Relaxed point defects in Ga3InO6 (P-1)

Each is one defect in a periodic cell, named by the atoms that it adds and removes. Nearby atoms may have rearranged, and its site needn't be the most stable one. Unless it was free, the lattice is the bulk crystal's, which may come from another functional.

One interstitial H atom (Ga30HIn10O60, charge +1), loosely relaxed in r2SCAN:
101
Lattice="8.0441 6.0969 0.0033 -6.3002 6.4022 5.7159 3.9404 0.6286 11.4791" pbc="T T T"
O 2.608 2.724 0.587
Ga 6.739 6.448 1.193
O -0.065 1.656 1.508
In 1.947 1.135 1.773
Ga 2.564 4.124 1.888
O 4.531 3.666 2.473
O 5.448 6.804 2.515
O 2.796 5.686 3.137
O 2.198 2.754 3.289
O 3.74 8.854 3.261
Ga 5.632 8.329 3.945
In -1.713 5.277 3.976
In 4.816 5.256 3.968
O 0.306 4.77 4.204
O 6.829 4.758 4.244
O -0.492 1.734 4.311
O 1.012 7.88 4.314
Ga 0.836 3.038 4.54
Ga 1.539 6.089 4.519
Ga 8.09 6.053 4.536
Ga 2.408 9.127 4.538
O -2.387 3.705 5.168
O 4.115 3.71 5.176
O -1.632 7.025 5.185
O 4.877 6.996 5.162
O 1.333 3.036 6.292
O -4.408 5.816 6.278
O 2.087 5.839 6.263
O 8.627 5.825 6.287
O 2.881 9.111 6.3
Ga -1.926 3.691 6.939
Ga 4.591 3.702 6.944
Ga -1.108 6.769 6.941
Ga 5.408 6.769 6.914
Ga -0.363 9.79 6.981
O -0.582 4.991 7.148
O 5.943 4.994 7.157
O 0.167 8.063 7.209
O 6.674 8.057 7.248
O 0.976 11.079 7.163
Ga 1.352 4.509 7.513
Ga 7.874 4.507 7.517
In 2.18 7.558 7.497
In 8.699 7.567 7.481
Ga 2.9 10.588 7.522
O 3.239 3.968 8.204
O 4.775 10.056 8.215
O 2.649 1.055 8.273
O -2.359 7.15 8.282
O 4.17 7.137 8.279
O 1.517 5.997 8.917
O 8.067 5.994 8.905
O 3.059 12.085 8.926
O 0.92 3.068 8.993
O 2.441 9.169 9.001
Ga 2.813 2.544 9.683
In -2.998 5.565 9.713
In 3.495 5.577 9.703
Ga -2.18 8.625 9.69
Ga 4.31 8.644 9.685
O -0.984 5.07 9.973
O 5.511 5.069 9.969
O -0.25 8.153 10.036
O 4.746 2.057 10.065
Ga 6.723 6.406 10.104
O 6.258 8.171 10.071
Ga 6.086 3.345 10.293
Ga 0.269 6.374 10.27
Ga 1.099 9.438 10.272
Ga 7.637 9.448 10.268
O 2.823 4.016 10.91
O -2.916 7.302 10.917
O 3.594 7.304 10.922
O 10.122 7.303 10.927
O 4.349 10.106 10.924
H 8.132 5.362 11.621
O 7.429 6.011 11.883
O 0.795 6.144 12.024
O 1.576 9.425 12.038
O 8.092 9.417 12.04
Ga 3.296 4.003 12.674
Ga -2.379 7.067 12.665
Ga 4.099 7.081 12.681
Ga 4.838 10.08 12.684
O 4.658 5.303 12.883
O 5.417 8.335 12.946
O 6.176 11.38 12.915
O -1.138 8.381 12.966
In 0.871 7.877 13.246
Ga 0.07 4.814 13.258
In 7.426 7.876 13.252
O 1.959 4.278 13.947
O 2.865 7.47 14.025
O 3.495 10.354 13.97
O 0.239 6.308 14.669
O 1.149 9.501 14.75
In 3.79 11.993 15.399
Ga 3.01 8.998 15.45
O 5.776 11.479 15.733
Ga -1.009 6.687 16.012
O 2.929 10.578 16.725

One interstitial H atom (Ga30HIn10O60, charge -1), loosely relaxed in r2SCAN:
101
Lattice="8.0441 6.0969 0.0033 -6.3002 6.4022 5.7159 3.9404 0.6286 11.4791" pbc="T T T"
O 2.634 2.698 0.574
Ga 6.76 6.436 1.225
O -0.072 1.677 1.549
In 1.939 1.147 1.768
Ga 2.61 4.167 1.814
O 4.549 3.622 2.495
O 5.466 6.812 2.532
O 2.818 5.675 3.227
O 2.208 2.754 3.273
O 3.725 8.832 3.279
Ga 5.622 8.31 3.947
In -1.726 5.249 3.961
In 4.814 5.252 3.97
O 0.289 4.745 4.233
O 6.826 4.743 4.249
O -0.493 1.724 4.319
O 1.022 7.827 4.3
Ga 0.852 3.016 4.53
Ga 1.543 6.05 4.532
Ga 8.095 6.041 4.532
Ga 2.372 9.12 4.522
O -2.404 3.689 5.169
O 4.145 3.68 5.168
O -1.636 6.985 5.162
O 4.902 6.981 5.185
O 1.346 3.015 6.285
O -4.495 5.839 6.255
O 2.064 5.816 6.284
O 8.625 5.833 6.275
O 2.829 9.107 6.29
Ga -1.939 3.684 6.939
Ga 4.615 3.686 6.933
Ga -1.113 6.749 6.913
Ga 5.412 6.758 6.95
Ga -0.434 9.785 6.917
O -0.593 4.977 7.146
O 5.944 4.982 7.157
O 0.132 8.056 7.212
O 6.674 8.058 7.244
O 0.929 11.05 7.179
Ga 1.356 4.49 7.529
Ga 7.889 4.5 7.511
In 2.138 7.546 7.495
In 8.692 7.56 7.508
Ga 2.861 10.589 7.501
O 3.292 3.975 8.204
O 4.117 7.131 8.243
O 4.727 10.076 8.163
O 2.65 1.054 8.259
O -2.368 7.113 8.252
O 0.964 3.119 8.945
O 8.059 5.932 8.861
O 1.539 5.979 8.931
O 3.048 12.082 8.908
O 2.407 9.161 8.989
Ga 2.857 2.558 9.662
In -2.967 5.528 9.679
In 3.58 5.581 9.697
Ga -2.179 8.606 9.66
Ga 4.239 8.646 9.691
O 4.804 2.125 10.007
O -0.969 4.955 9.977
O 5.616 5.177 10.013
O -0.26 8.083 10.028
O 6.055 8.206 10
Ga 6.138 3.431 10.28
Ga 0.268 6.282 10.273
Ga 6.916 6.522 10.304
Ga 7.636 9.257 10.29
Ga 1.055 9.403 10.258
H 8.193 7.622 10.557
O 2.854 4.026 10.898
O -2.926 7.277 10.875
O 3.49 7.306 10.929
O 10.402 7.254 10.91
O 4.244 10.15 10.907
O 0.778 6.131 12.039
O 1.528 9.42 12.024
O 7.278 6.085 12.113
O 8.063 9.467 12.092
Ga -2.414 7.064 12.63
Ga 4.106 7.068 12.65
Ga 4.815 10.089 12.641
Ga 3.277 4.011 12.675
O 4.621 5.295 12.915
O -1.147 8.352 12.928
O 5.375 8.359 12.942
O 6.144 11.39 12.883
In 0.861 7.864 13.241
In 7.402 7.859 13.231
Ga 0.031 4.819 13.279
O 3.488 10.341 13.928
O 1.946 4.271 13.956
O 2.859 7.443 14.009
O 0.212 6.303 14.676
O 1.156 9.477 14.722
Ga 3.039 8.945 15.401
In 3.74 11.984 15.406
O 5.761 11.469 15.673
Ga -1.08 6.726 15.984
O 3.056 10.429 16.626
